Relaxed crystal structures

ScTaC2 (P4/mmm), relaxed in r2SCAN:
{"group": "P4/mmm", "cell": {"a": 3.207, "c": 4.485}, "sites": [["Sc", "1a", 0, 0, 0], ["Ta", "1d", 0.5, 0.5, 0.5], ["C", "1c", 0.5, 0.5, 0], ["C", "1b", 0, 0, 0.5]]}

Hf2SnC (R-3m), relaxed in r2SCAN:
{"group": "R-3m", "cell": {"a": 3.35, "c": 21.649}, "sites": [["C", "3a", 0, 0, 0], ["Sn", "3b", 0, 0, 0.5], ["Hf", "6c", 0, 0, 0.278]]}
